Relaxed point defects in MgSc8S16H6 (C2)

Each is one defect in a periodic cell, named by the atoms that it adds and removes. Nearby atoms may have rearranged, and its site needn't be the most stable one. Unless it was free, the lattice is the bulk crystal's, which may come from another functional.

S in place of one Mg atom (H12MgS33Sc16, charge -1, atomic moments summing to 0.7 μB), loosely relaxed in r2SCAN:
62
Lattice="0 10.5568 0 10.8404 0 0.0271 -0.1217 0 -10.8671" pbc="T T T"
Mg 5.345 5.357 -10.798
S 4.031 1.432 -9.659
S 6.402 9.574 -9.657
Sc 9.464 4.031 -9.598
Sc 3.863 9.358 -9.596
S 9.25 1.53 -9.5
S 1.186 4.109 -9.54
S 9.55 6.667 -9.471
Sc 6.752 1.537 -9.396
H 3.113 2.332 -9.255
S 6.807 4.088 -9.324
Sc 1.373 6.629 -9.276
S 3.949 6.775 -9.333
S 1.377 9.197 -9.297
H 9.278 7.588 -8.52
H 1.559 2.264 -7.668
H 7.398 7.502 -7.21
Sc 9.3 1.317 -7.014
S 9.275 3.97 -6.954
S 6.791 1.488 -6.89
S 3.841 9.303 -6.931
Sc 3.946 6.649 -6.766
S 1.45 6.758 -6.752
Sc 1.189 9.283 -6.793
S 9.472 9.363 -6.784
S 1.122 1.396 -6.732
Sc 6.632 3.983 -6.7
S 4.149 4.201 -6.54
S 6.616 6.649 -6.52
H 4.557 10.26 -6.311
H 10.069 4.685 -6.138
H 1.178 5.1 -4.768
H 5.969 9.934 -4.631
S 9.579 1.463 -4.392
Sc 9.514 9.369 -4.308
S 1.139 9.601 -4.265
Sc 1.423 1.524 -4.06
S 6.752 4.114 -4.126
S 4.31 6.665 -4.128
S 3.935 1.513 -3.975
Sc 4.217 4 -3.997
H 8.648 2.301 -3.896
S 1.55 4.147 -3.897
Sc 6.987 6.59 -3.871
S 6.861 9.272 -3.877
S 9.435 6.927 -3.794
H 3.685 7.53 -3.309
H 7.055 2.15 -2.179
S 8.998 9.773 -1.732
S 1.33 1.674 -1.572
Sc 3.802 1.465 -1.462
S 3.98 4.064 -1.396
H 2.24 7.71 -1.386
S 6.877 6.841 -1.317
S 3.941 9.433 -1.275
S 6.462 1.422 -1.21
Sc 1.347 4.137 -1.201
S 9.693 4.541 -1.156
Sc 9.503 7.122 -1.215
Sc 6.409 9.342 -1.23
S 1.33 6.752 -1.101
S 10.571 9.374 -0.544

S in place of one Sc atom (H12Mg2S33Sc15, charge +1), loosely relaxed in r2SCAN:
62
Lattice="0 10.5568 0 10.8404 0 0.0271 -0.1217 0 -10.8671" pbc="T T T"
Mg 5.263 5.359 -10.836
S 9.529 6.665 -9.666
Sc 3.999 9.292 -9.71
S 4.095 1.363 -9.649
Sc 9.394 4.034 -9.637
S 6.543 9.424 -9.553
S 1.053 4.203 -9.547
Sc 6.746 1.374 -9.365
S 9.311 1.46 -9.392
S 6.744 3.999 -9.393
S 1.388 9.304 -9.432
Sc 1.343 6.722 -9.332
S 3.908 6.728 -9.288
H 8.697 7.604 -9.17
H 3.337 2.165 -8.882
H 1.358 2.477 -7.541
H 7.326 7.45 -7.285
S 3.836 9.374 -7.031
Sc 6.647 3.998 -6.886
S 9.218 3.977 -6.921
Sc 9.278 1.296 -6.819
S 6.768 1.514 -6.849
S 1.39 6.871 -6.834
Sc 1.155 9.377 -6.83
S 1.082 1.483 -6.666
Sc 3.847 6.811 -6.684
S 6.518 6.631 -6.584
S 9.496 9.406 -6.622
S 4.064 4.111 -6.467
H 4.699 10.236 -6.459
H 9.924 4.905 -6.246
H 6.244 10.153 -4.6
S 4.377 3.783 -4.402
S 1.301 9.64 -4.29
S 9.562 1.352 -4.17
S 6.419 4.058 -4.194
S 4.027 1.757 -4.123
H 0.043 4.453 -4.133
S 4.095 6.917 -4.089
Sc 9.656 9.228 -4.078
Sc 1.302 1.568 -4.003
S 9.226 6.716 -3.986
S 1.332 4.139 -3.876
Sc 6.71 6.752 -3.939
H 3.968 8.254 -3.927
S 6.995 9.319 -3.861
H 8.827 2.162 -3.388
H 2.033 7.225 -2.084
S 1.462 1.49 -1.457
H 7.605 2.387 -1.456
Sc 9.402 6.655 -1.482
S 9.42 9.261 -1.464
Sc 4.013 1.605 -1.382
S 3.903 4.057 -1.354
S 6.827 6.784 -1.393
S 4.306 9.621 -1.321
S 6.676 1.446 -1.173
Sc 1.332 4.065 -1.225
S 9.576 4.128 -1.247
S 1.212 6.672 -1.163
Sc 6.826 9.363 -1.171
Mg 0.034 0.039 -0.03

S in place of one Sc atom (H12Mg2S33Sc15, charge +3), loosely relaxed in r2SCAN:
62
Lattice="0 10.5568 0 10.8404 0 0.0271 -0.1217 0 -10.8671" pbc="T T T"
Mg 5.203 5.454 -10.831
S 6.091 9.555 -10.124
Sc 9.421 4.022 -9.654
S 9.489 6.653 -9.694
S 4.043 1.494 -9.582
S 1.096 4.13 -9.626
S 9.22 1.455 -9.468
S 6.762 4.138 -9.461
Sc 6.671 1.628 -9.383
Sc 1.295 6.625 -9.358
S 3.844 6.886 -9.353
S 1.187 9.248 -9.368
Sc 3.617 9.422 -9.264
H 3.47 2.498 -8.895
H 8.869 7.524 -8.88
H 2.002 2.08 -7.304
H 7.131 7.66 -7.225
S 9.288 4.054 -6.994
Sc 9.336 1.414 -6.904
S 6.851 1.671 -6.899
Sc 6.647 4.186 -6.886
S 1.278 6.671 -6.867
S 3.729 9.237 -6.776
H 10.234 4.968 -6.67
Sc 3.814 6.562 -6.732
Sc 1.052 9.18 -6.715
S 9.413 9.469 -6.688
S 1.149 1.293 -6.624
S 4.165 4.103 -6.631
S 6.425 6.721 -6.568
H 4.352 10.13 -5.976
H 0.722 4.597 -4.74
H 6.72 0.333 -4.203
S 9.717 1.42 -4.235
S 3.926 6.69 -4.151
S 1.121 9.299 -4.193
Sc 9.474 9.397 -4.199
Sc 4.063 4.086 -4.121
S 6.819 9.551 -4.121
Sc 1.548 1.22 -4.003
S 6.782 4.367 -3.997
S 9.087 6.689 -4.039
S 4.051 1.534 -3.893
S 1.486 3.87 -3.912
H 2.612 6.785 -3.92
S 7.049 6.372 -3.743
H 9.11 2.281 -3.399
H 1.983 7.508 -1.95
H 7.482 2.58 -1.745
Sc 7.103 9.57 -1.665
S 6.912 6.83 -1.574
S 3.942 4.145 -1.467
S 9.525 9.304 -1.53
S 1.55 1.437 -1.43
Sc 4.089 1.672 -1.412
Sc 9.519 6.707 -1.444
S 9.623 4.215 -1.303
S 6.749 1.586 -1.208
Sc 1.311 4.016 -1.244
S 1.253 6.65 -1.21
S 4.698 9.613 -0.779
Mg 0.031 0.14 -0.019

S in place of one Sc atom (H12Mg2S33Sc15, charge -1), loosely relaxed in r2SCAN:
62
Lattice="0 10.5568 0 10.8404 0 0.0271 -0.1217 0 -10.8671" pbc="T T T"
Mg 10.67 0.043 -10.818
Mg 5.279 5.365 -10.817
Sc 3.9 9.407 -9.678
S 4.022 1.492 -9.602
Sc 9.405 4.049 -9.607
S 1.111 4.186 -9.587
S 9.505 6.676 -9.603
S 6.387 9.703 -9.6
S 3.801 6.83 -9.482
S 9.278 1.5 -9.371
Sc 1.291 6.736 -9.374
S 1.29 9.324 -9.354
H 3.061 2.392 -9.285
S 6.801 4.134 -9.342
Sc 6.693 1.612 -9.237
H 8.699 7.308 -8.726
H 6.381 7.032 -8.583
S 6.534 6.958 -7.258
H 2.058 2.122 -7.175
S 3.725 9.316 -6.974
S 9.373 4.099 -6.92
S 1.351 6.739 -6.896
Sc 3.927 6.694 -6.874
Sc 9.319 1.443 -6.805
S 6.891 1.803 -6.766
Sc 6.736 4.433 -6.654
Sc 1.093 9.234 -6.702
S 1.145 1.342 -6.564
H 10.366 4.969 -6.63
S 9.451 9.525 -6.575
S 4.212 4.241 -6.541
H 4.557 10.005 -6.168
H 0.715 4.732 -4.553
S 7.206 6.122 -4.376
S 4.074 6.611 -4.327
H 6.672 0.145 -4.215
S 1.114 9.317 -4.151
S 9.66 1.375 -4.143
S 6.85 4.102 -4.057
Sc 4.146 4.081 -4.026
S 9.231 6.596 -4.011
Sc 9.399 9.291 -4.045
Sc 1.472 1.218 -3.939
S 3.969 1.552 -3.93
S 1.508 3.894 -3.863
S 6.8 9.404 -3.899
H 4.107 7.614 -3.439
H 9.12 2.285 -3.312
H 7.156 2.417 -1.914
H 1.851 7.551 -1.892
S 1.417 1.477 -1.38
Sc 4.013 1.455 -1.427
S 3.93 4.066 -1.421
Sc 9.221 6.713 -1.353
S 9.34 9.29 -1.433
S 4.125 9.498 -1.291
Sc 1.302 4.054 -1.204
S 9.601 4.19 -1.23
S 1.082 6.676 -1.216
S 6.795 6.887 -1.177
Sc 6.695 9.361 -1.248
S 6.643 1.484 -1.087

S in place of one Sc atom (H12Mg2S33Sc15, charge -3), loosely relaxed in r2SCAN:
62
Lattice="0 10.5568 0 10.8404 0 0.0271 -0.1217 0 -10.8671" pbc="T T T"
Mg -0.101 0.075 -10.834
Mg 5.365 5.418 -10.825
S 4.12 1.479 -9.675
Sc 4.025 9.399 -9.684
S 6.516 9.641 -9.663
Sc 9.47 4.13 -9.583
S 9.601 6.736 -9.605
S 1.171 4.219 -9.508
Sc 6.781 1.573 -9.356
S 9.36 1.558 -9.381
S 6.842 4.11 -9.363
S 3.903 6.833 -9.409
S 1.4 9.375 -9.368
Sc 1.386 6.771 -9.312
H 3.246 2.353 -9.135
H 8.886 7.423 -8.697
H 6.488 7.087 -8.39
H 1.917 2.415 -7.177
S 6.558 6.837 -7.073
S 3.853 9.349 -7.003
S 6.836 1.597 -6.907
S 9.245 4.081 -6.888
S 1.408 6.868 -6.862
Sc 9.294 1.418 -6.8
S 4.053 4.18 -6.652
Sc 3.969 6.666 -6.738
Sc 1.215 9.37 -6.72
S 1.131 1.491 -6.6
Sc 6.566 4.239 -6.646
S 9.564 9.527 -6.617
H 10.066 4.899 -6.207
H 4.68 10.095 -6.248
S 6.462 5.496 -4.362
H 6.759 0.053 -4.219
S 9.608 1.393 -4.16
S 6.627 3.467 -4.182
S 3.672 6.829 -4.16
H 2.354 6.959 -4.214
S 1.244 9.549 -4.2
Sc 4.198 4.273 -4.078
H 0.567 5.043 -4.08
S 3.848 1.639 -3.964
Sc 9.55 9.181 -4.041
Sc 1.403 1.426 -3.946
S 9.72 6.78 -3.902
S 6.911 9.302 -3.948
S 1.489 4.069 -3.806
H 8.976 2.354 -3.466
H 7.086 2.35 -2.08
H 2.13 7.504 -1.764
Sc 4.031 1.458 -1.506
Sc 9.405 6.767 -1.503
S 1.45 1.528 -1.354
S 4.028 4.078 -1.407
S 9.41 9.353 -1.417
Sc 6.759 9.288 -1.326
S 4.185 9.501 -1.292
S 6.67 1.424 -1.187
S 9.717 4.236 -1.185
S 6.927 6.843 -1.24
Sc 1.421 4.094 -1.145
S 1.261 6.719 -1.094

S in place of one Sc atom (H12Mg2S33Sc15, charge +2, atomic moments summing to 0.7 μB), loosely relaxed in r2SCAN:
62
Lattice="0 10.5568 0 10.8404 0 0.0271 -0.1217 0 -10.8671" pbc="T T T"
Mg 5.237 5.546 -10.848
S 6.029 9.657 -10.024
S 4.007 1.571 -9.56
Sc 9.422 4.018 -9.636
S 1.102 4.154 -9.609
S 9.526 6.641 -9.604
S 6.753 4.141 -9.478
S 9.212 1.449 -9.433
Sc 6.648 1.648 -9.37
S 3.821 6.933 -9.355
Sc 1.302 6.654 -9.31
S 1.166 9.285 -9.328
Sc 3.588 9.478 -9.232
H 3.399 2.607 -8.941
H 8.789 7.371 -8.743
H 6.489 6.965 -8.297
H 2 2.078 -7.274
S 9.27 4.032 -6.988
S 6.532 6.847 -6.955
Sc 9.298 1.392 -6.865
S 6.82 1.683 -6.889
Sc 6.612 4.24 -6.912
S 1.354 6.713 -6.826
Sc 3.912 6.606 -6.729
Sc 1.06 9.208 -6.671
S 3.733 9.29 -6.75
S 1.127 1.32 -6.588
S 4.127 4.134 -6.62
H 10.198 4.947 -6.628
S 9.423 9.464 -6.633
H 4.39 10.187 -5.986
H 0.75 4.619 -4.724
H 6.781 0.247 -4.215
S 9.709 1.386 -4.201
S 6.895 4.253 -4.199
S 1.15 9.326 -4.153
Sc 9.48 9.335 -4.152
Sc 4.128 4.118 -4.114
S 4.088 6.726 -4.149
Sc 1.552 1.248 -3.966
S 7.289 6.216 -3.974
S 9.292 6.587 -4.02
H 2.746 6.872 -4.038
S 6.833 9.462 -4.048
S 4.055 1.56 -3.869
S 1.532 3.91 -3.891
H 9.086 2.236 -3.361
H 1.873 7.535 -1.928
H 7.512 2.579 -1.653
Sc 7.097 9.465 -1.577
S 3.967 4.185 -1.461
S 9.538 9.294 -1.506
S 1.553 1.469 -1.399
Sc 4.104 1.712 -1.385
Sc 9.372 6.691 -1.363
S 9.619 4.189 -1.275
S 6.752 1.562 -1.191
Sc 1.314 4.063 -1.228
S 1.177 6.675 -1.161
S 6.901 6.98 -1.243
S 4.689 9.685 -0.714
Mg 0.021 0.154 -0.005

S in place of one Sc atom (H12Mg2S33Sc15, charge -2, atomic moments summing to 0.7 μB), loosely relaxed in r2SCAN:
62
Lattice="0 10.5568 0 10.8404 0 0.0271 -0.1217 0 -10.8671" pbc="T T T"
Mg -0.093 0.065 -10.856
Mg 5.34 5.403 -10.817
S 4.152 1.453 -9.692
S 9.595 6.716 -9.663
Sc 4.052 9.382 -9.679
Sc 9.47 4.1 -9.584
S 6.568 9.531 -9.638
S 1.158 4.206 -9.514
S 9.36 1.53 -9.37
S 6.824 4.061 -9.396
S 3.931 6.824 -9.386
S 1.415 9.356 -9.411
Sc 6.793 1.473 -9.344
Sc 1.397 6.762 -9.346
H 3.391 2.301 -8.98
H 8.918 7.536 -8.841
H 6.564 7.116 -8.156
H 1.658 2.451 -7.417
S 3.829 9.375 -7.008
S 6.813 1.624 -6.865
S 9.231 4.08 -6.912
S 1.377 6.874 -6.904
Sc 9.303 1.401 -6.775
Sc 6.557 4.193 -6.814
S 6.56 6.824 -6.839
Sc 1.172 9.376 -6.784
Sc 3.932 6.716 -6.726
S 1.114 1.501 -6.646
S 4.089 4.242 -6.583
S 9.515 9.513 -6.634
H 10.007 4.96 -6.247
H 4.613 10.13 -6.218
H 2.214 6.916 -4.312
S 1.239 9.59 -4.27
H 6.68 0.006 -4.208
S 6.708 3.728 -4.2
S 3.539 6.858 -4.155
S 9.62 1.405 -4.147
H 0.554 5.049 -4.083
Sc 9.559 9.186 -4.063
Sc 1.429 1.459 -3.99
S 3.888 1.691 -3.975
Sc 4.166 4.318 -4.001
S 6.37 5.695 -3.868
S 9.733 6.769 -3.937
S 6.919 9.27 -3.933
S 1.474 4.075 -3.808
H 9.026 2.407 -3.48
H 7.389 2.307 -1.885
H 2.165 7.326 -1.925
Sc 4.033 1.477 -1.527
Sc 9.482 6.73 -1.546
S 1.461 1.5 -1.393
S 4 4.069 -1.374
S 9.421 9.316 -1.428
S 6.924 6.769 -1.34
Sc 6.793 9.307 -1.325
S 4.247 9.526 -1.286
S 6.684 1.418 -1.171
Sc 1.385 4.055 -1.152
S 9.685 4.193 -1.196
S 1.292 6.677 -1.125

S in place of one H atom (H11Mg2S33Sc16, charge +1), loosely relaxed in r2SCAN:
62
Lattice="0 10.5568 0 10.8404 0 0.0271 -0.1217 0 -10.8671" pbc="T T T"
Mg 5.361 5.352 -10.829
S 4.032 1.292 -9.727
S 6.388 9.551 -9.688
Sc 9.396 4.032 -9.592
S 9.556 6.656 -9.647
Sc 3.891 9.235 -9.569
S 1.11 4.105 -9.5
S 1.335 9.259 -9.499
Sc 6.697 1.512 -9.363
S 9.257 1.467 -9.409
H 3.067 2.148 -9.336
S 6.769 4.048 -9.331
Sc 1.338 6.632 -9.318
S 3.914 6.72 -9.349
H 8.926 7.553 -8.858
H 1.405 2.402 -7.631
H 7.406 7.587 -7.113
S 3.79 9.339 -6.961
S 6.721 1.494 -6.867
S 9.2 3.969 -6.932
Sc 1.077 9.367 -6.916
Sc 9.228 1.307 -6.83
Sc 3.916 6.722 -6.762
S 1.424 6.874 -6.832
S 1.056 1.459 -6.737
Sc 6.571 4.004 -6.693
S 9.41 9.386 -6.719
S 6.561 6.677 -6.573
H 4.67 10.305 -6.614
S 4.085 4.289 -6.49
H 9.983 4.758 -6.172
H 6.048 10.075 -4.484
H 0.77 5.021 -4.442
S 1.119 9.633 -4.406
S 9.572 1.407 -4.211
Sc 9.525 9.288 -4.158
Sc 1.397 1.512 -4.082
S 6.683 4.123 -4.126
S 3.916 1.542 -3.993
Sc 4.181 4.053 -3.981
Sc 6.944 6.582 -3.962
S 4.282 6.78 -3.991
S 9.424 6.778 -3.984
S 6.921 9.252 -3.872
S 1.522 4.101 -3.808
H 8.725 2.309 -3.699
S 3.422 8.48 -3.109
H 7.211 2.273 -2.034
H 2.096 7.362 -1.946
S 1.459 1.45 -1.488
Sc 4.014 1.482 -1.525
Sc 9.514 6.674 -1.474
S 9.488 9.276 -1.505
S 3.981 3.994 -1.37
S 6.939 6.757 -1.388
S 4.365 9.262 -1.374
S 6.649 1.382 -1.192
S 9.647 4.162 -1.206
Sc 6.979 9.312 -1.242
Sc 1.323 4.017 -1.14
S 1.276 6.601 -1.117
Mg 10.833 0.102 -0.002

S in place of one H atom (H11Mg2S33Sc16, charge +3), loosely relaxed in r2SCAN:
62
Lattice="0 10.5568 0 10.8404 0 0.0271 -0.1217 0 -10.8671" pbc="T T T"
Mg 10.687 0.152 -10.817
S 3.991 1.312 -9.779
Sc 3.806 9.255 -9.753
S 6.283 9.541 -9.839
Sc 9.321 3.962 -9.555
S 9.437 6.574 -9.601
S 1.017 4.069 -9.481
S 3.808 6.733 -9.509
S 1.278 9.227 -9.509
H 2.999 2.135 -9.379
S 9.214 1.398 -9.298
Sc 6.66 1.477 -9.339
S 6.694 4.008 -9.336
Sc 1.23 6.583 -9.28
H 8.622 7.4 -8.931
H 7.195 7.639 -7.294
H 1.92 2.405 -7.206
S 3.924 9.344 -7.158
Sc 3.903 6.706 -6.976
Sc 1.33 9.38 -6.99
S 9.142 3.998 -6.882
S 6.745 1.461 -6.82
S 1.436 6.898 -6.818
H 4.797 10.295 -6.754
Sc 9.267 1.413 -6.733
S 1.132 1.457 -6.663
Sc 6.502 3.995 -6.717
S 4.006 4.287 -6.566
S 6.516 6.688 -6.612
S 9.771 9.538 -6.379
H 9.893 4.882 -6.195
H 6.589 10.267 -4.756
H 0.585 4.826 -4.512
S 1.609 9.443 -4.264
S 6.579 4.26 -4.169
S 4.187 7.122 -4.206
S 9.721 1.307 -4.073
Sc 1.51 1.56 -4.057
Sc 4.106 4.134 -4.061
S 3.982 1.634 -4.033
Sc 6.999 6.671 -4.033
S 7.114 9.311 -3.964
S 9.472 6.725 -3.914
Sc 9.704 9.208 -3.897
S 1.465 4.126 -3.79
H 9.369 2.169 -3.091
S 3.038 8.335 -3.051
H 7.221 2.303 -2.038
H 1.857 7.205 -1.838
S 4.244 9.445 -1.648
S 1.481 1.407 -1.49
Sc 4.036 1.633 -1.549
S 3.875 4.117 -1.454
S 6.801 6.817 -1.484
Sc 9.342 6.541 -1.396
S 9.475 9.198 -1.361
Sc 6.962 9.363 -1.361
S 6.654 1.415 -1.198
S 9.529 4.029 -1.192
Sc 1.218 3.944 -1.107
S 1.064 6.491 -1.007
Mg 5.447 5.326 -0.009

S in place of one H atom (H11Mg2S33Sc16, charge -1), loosely relaxed in r2SCAN:
62
Lattice="0 10.5568 0 10.8404 0 0.0271 -0.1217 0 -10.8671" pbc="T T T"
Mg 10.651 0.056 -10.804
Sc 9.395 4.034 -9.663
S 9.605 6.584 -9.667
Sc 3.769 9.38 -9.653
S 3.989 1.472 -9.631
S 1.083 4.189 -9.583
S 8.167 8.139 -9.473
S 9.233 1.483 -9.36
S 6.779 4.178 -9.379
S 3.906 6.818 -9.422
S 6.224 9.78 -9.431
Sc 6.668 1.673 -9.29
H 3.061 2.393 -9.33
Sc 1.351 6.706 -9.323
S 1.229 9.291 -9.344
H 7.469 7.549 -8.459
H 2.016 2.26 -7.115
S 9.25 4.056 -6.97
S 3.776 9.316 -6.96
Sc 9.275 1.445 -6.771
S 6.8 1.638 -6.812
Sc 4.024 6.666 -6.811
S 1.452 6.801 -6.843
Sc 6.567 4.191 -6.692
Sc 1.159 9.282 -6.687
S 1.122 1.396 -6.6
S 4.055 4.187 -6.584
S 6.568 6.726 -6.647
S 9.52 9.557 -6.49
H 4.601 10.244 -6.452
H 10.124 4.93 -6.425
H 0.65 4.805 -4.448
H 6.214 10.156 -4.409
S 6.673 4.147 -4.16
S 4.211 6.675 -4.164
S 9.624 1.397 -4.115
Sc 6.87 6.636 -4.142
S 1.274 9.377 -4.139
Sc 1.439 1.279 -3.968
S 3.939 1.489 -3.954
Sc 4.185 4.001 -4.044
S 9.406 6.762 -3.97
Sc 9.6 9.266 -3.985
S 1.513 3.95 -3.85
S 6.945 9.271 -3.707
H 3.707 7.635 -3.366
H 9.251 2.348 -3.235
H 1.884 7.394 -2.079
H 7.243 2.154 -2.001
Sc 4.02 1.367 -1.46
Sc 9.415 6.602 -1.482
S 6.843 6.697 -1.501
S 1.431 1.429 -1.385
S 3.953 3.974 -1.422
S 9.398 9.233 -1.401
S 9.629 4.069 -1.299
S 4.208 9.395 -1.253
Sc 1.331 4.004 -1.209
S 1.232 6.629 -1.18
S 6.648 1.343 -1.098
Sc 6.782 9.207 -1.003
Mg 5.4 5.376 -0.027

S in place of one H atom (H11Mg2S33Sc16, charge -3), loosely relaxed in r2SCAN:
62
Lattice="0 10.5568 0 10.8404 0 0.0271 -0.1217 0 -10.8671" pbc="T T T"
Mg 10.637 10.497 -10.602
S 9.105 6.403 -9.892
S 4.157 1.364 -9.662
Sc 9.383 4.047 -9.725
S 1.043 4.281 -9.632
Sc 4.156 9.227 -9.61
S 6.625 9.503 -9.561
S 3.74 6.724 -9.481
S 1.711 9.453 -9.488
S 6.673 3.995 -9.438
Sc 0.839 6.918 -9.419
Sc 6.769 1.475 -9.288
S 9.301 1.528 -9.241
H 3.389 2.194 -8.935
S 10.073 8.801 -8.73
H 8.872 8.41 -8.289
H 1.944 2.312 -7.014
S 9.154 4.203 -6.993
S 3.674 9.265 -6.968
Sc 3.803 6.598 -6.933
S 1.262 6.774 -6.914
Sc 0.926 9.279 -6.896
S 6.746 1.651 -6.804
Sc 6.449 4.212 -6.811
S 3.932 4.097 -6.66
S 6.384 6.719 -6.711
S 1.043 1.411 -6.564
Sc 9.22 1.65 -6.612
H 9.915 5.157 -6.432
S 9.349 9.839 -6.156
H 4.487 9.791 -6.04
H 6.405 10.291 -4.552
H 0.553 4.73 -4.452
S 4.071 6.639 -4.266
S 6.564 4.162 -4.238
Sc 6.761 6.644 -4.228
S 1.241 9.321 -4.185
Sc 4.093 3.979 -4.115
S 3.865 1.465 -3.953
S 9.28 6.756 -4.008
Sc 1.36 1.21 -3.936
S 9.558 1.451 -3.935
S 1.443 3.908 -3.861
Sc 9.597 9.243 -3.82
S 6.897 9.288 -3.811
H 3.294 7.442 -3.516
H 9.489 2.434 -2.983
H 1.534 7.521 -2.151
H 7.348 2.222 -1.933
S 6.695 6.748 -1.564
Sc 3.967 1.39 -1.453
S 3.912 3.983 -1.469
Sc 9.265 6.496 -1.465
S 9.6 3.961 -1.388
S 1.395 1.4 -1.345
S 9.361 9.199 -1.309
S 6.637 1.387 -1.153
Sc 1.302 3.984 -1.203
S 1.082 6.637 -1.24
Sc 6.777 9.299 -1.178
S 4.26 9.453 -1.242
Mg 5.356 5.368 -0.003

S in place of one H atom (H11Mg2S33Sc16, charge +2, atomic moments summing to 0.7 μB), loosely relaxed in r2SCAN:
62
Lattice="0 10.5568 0 10.8404 0 0.0271 -0.1217 0 -10.8671" pbc="T T T"
S 4.009 1.302 -9.76
S 6.348 9.544 -9.75
Sc 9.354 4.003 -9.583
S 9.505 6.623 -9.633
Sc 3.857 9.255 -9.606
S 1.06 4.085 -9.491
S 1.316 9.243 -9.513
S 9.227 1.44 -9.369
Sc 6.672 1.5 -9.355
H 3.026 2.135 -9.35
S 3.869 6.732 -9.421
S 6.733 4.034 -9.341
Sc 1.286 6.612 -9.289
H 8.764 7.484 -8.934
H 1.488 2.456 -7.551
H 7.329 7.638 -7.159
S 3.828 9.356 -7.019
S 6.701 1.491 -6.855
S 9.163 3.984 -6.92
Sc 3.91 6.729 -6.867
Sc 1.142 9.389 -6.945
Sc 9.214 1.351 -6.791
S 1.431 6.894 -6.822
S 1.046 1.483 -6.725
Sc 6.537 4.012 -6.711
H 4.723 10.313 -6.679
S 6.54 6.701 -6.589
S 9.499 9.439 -6.608
S 4.048 4.305 -6.53
H 9.93 4.806 -6.181
H 6.295 10.165 -4.594
H 0.662 4.95 -4.443
S 1.286 9.591 -4.405
S 9.644 1.376 -4.159
S 6.636 4.184 -4.151
Sc 1.448 1.519 -4.095
Sc 9.639 9.259 -4.074
S 3.957 1.576 -4.016
Sc 4.149 4.075 -4.03
Sc 6.996 6.616 -3.997
S 9.471 6.75 -3.962
S 4.3 6.918 -4.039
S 7.028 9.276 -3.898
S 1.498 4.109 -3.8
H 9.063 2.243 -3.317
S 3.289 8.349 -2.981
H 7.202 2.288 -2.036
H 2.016 7.248 -1.854
S 1.481 1.414 -1.499
Sc 4.027 1.559 -1.543
S 9.527 9.231 -1.459
S 4.376 9.31 -1.484
S 3.94 4.051 -1.416
Sc 9.459 6.606 -1.45
S 6.902 6.781 -1.427
Sc 7.029 9.331 -1.283
S 6.653 1.388 -1.195
S 9.596 4.089 -1.211
Sc 1.275 3.959 -1.129
S 1.187 6.521 -1.046
Mg 10.829 0.126 0.023
Mg 5.472 5.345 0.012

S in place of one H atom (H11Mg2S33Sc16, charge -2, atomic moments summing to 0.6 μB), loosely relaxed in r2SCAN:
62
Lattice="0 10.5568 0 10.8404 0 0.0271 -0.1217 0 -10.8671" pbc="T T T"
Mg 10.647 0.073 -10.788
Sc 9.47 4.098 -9.661
S 9.626 6.578 -9.736
S 3.959 1.489 -9.617
S 1.188 4.075 -9.565
Sc 3.731 9.394 -9.648
S 7.982 8.344 -9.493
S 9.227 1.503 -9.367
H 2.975 2.424 -9.438
S 6.805 4.227 -9.371
Sc 1.282 6.633 -9.365
S 3.89 6.817 -9.422
S 1.203 9.275 -9.352
S 6.187 9.845 -9.383
Sc 6.639 1.74 -9.301
H 7.306 7.566 -8.616
H 1.97 2.197 -7.254
S 9.272 4.084 -6.968
S 3.723 9.294 -6.952
S 1.414 6.765 -6.854
Sc 9.269 1.458 -6.802
S 6.803 1.682 -6.812
Sc 3.985 6.649 -6.829
Sc 6.587 4.231 -6.704
Sc 1.104 9.247 -6.723
S 1.113 1.373 -6.614
S 4.071 4.177 -6.58
S 6.534 6.758 -6.633
S 9.472 9.565 -6.486
H 10.133 4.95 -6.403
H 4.507 10.217 -6.369
H 0.718 4.786 -4.469
H 6.15 10.157 -4.305
S 6.695 4.164 -4.165
S 4.205 6.667 -4.165
S 1.262 9.374 -4.168
S 9.651 1.416 -4.126
Sc 6.869 6.654 -4.129
Sc 1.469 1.269 -3.981
Sc 4.214 3.988 -4.047
S 9.396 6.782 -3.969
Sc 9.592 9.281 -3.979
S 3.973 1.469 -3.946
S 1.551 3.932 -3.845
S 6.938 9.278 -3.658
H 3.675 7.599 -3.353
H 9.308 2.368 -3.231
H 7.307 2.14 -1.952
H 2.103 7.307 -1.976
Sc 9.456 6.593 -1.453
S 6.864 6.676 -1.49
Sc 4.048 1.344 -1.432
S 1.454 1.401 -1.402
S 3.992 3.961 -1.426
S 9.414 9.249 -1.405
S 9.676 4.06 -1.314
Sc 1.376 3.978 -1.184
S 1.271 6.602 -1.192
S 4.226 9.376 -1.244
S 6.668 1.331 -1.082
Sc 6.813 9.172 -0.937
Mg 5.401 5.388 -0.005
